Relaxed surfaces of Sr2ZnO2Cl2 (I4/mmm)

Miller indices refer to the conventional cell with roughly a = 4.1 Å, c = 15.2 Å. A slab's termination, or an adsorbate's site, needn't be the most stable one. Unless it was free, the lattice is the bulk crystal's, which may come from another functional.

A (001) slab (4 Cl, 4 O, 4 Sr and 2 Zn atoms), relaxed in r2SCAN:
14
Lattice="4.0622 0 0 0 4.0622 0 0 0 28.6005" pbc="T T F"
Cl 0 0 7.676
Sr 2.031 2.031 8.865
Zn 0 0 10.448
O 2.031 0 10.478
O 0 2.031 10.478
Sr 2.031 2.031 12.123
Cl 0 0 13.249
Cl 2.031 2.031 15.351
Sr 0 0 16.478
O 2.031 0 18.123
O 0 2.031 18.123
Zn 2.031 2.031 18.152
Sr 0 0 19.736
Cl 2.031 2.031 20.924

A (001) slab (6 Cl, 6 O, 6 Sr and 3 Zn atoms), relaxed in r2SCAN with the first 7 atoms held:
21
Lattice="4.0622 0 0 0 4.0622 0 0 0 36.2538" pbc="T T F"
Cl 2.031 2.031 15.353
Sr 0 0 16.492
O 2.031 0 18.127
O 0 2.031 18.127
Zn 2.031 2.031 18.127
Sr 0 0 19.761
Cl 2.031 2.031 20.9
Cl 0 0 7.676
Sr 2.031 2.031 8.865
Zn 0 0 10.448
O 2.031 0 10.478
O 0 2.031 10.478
Sr 2.031 2.031 12.123
Cl 0 0 13.249
Cl 0 0 23.005
Sr 2.031 2.031 24.131
Zn 0 0 25.805
O 2.031 0 25.776
O 0 2.031 25.776
Sr 2.031 2.031 27.389
Cl 0 0 28.578
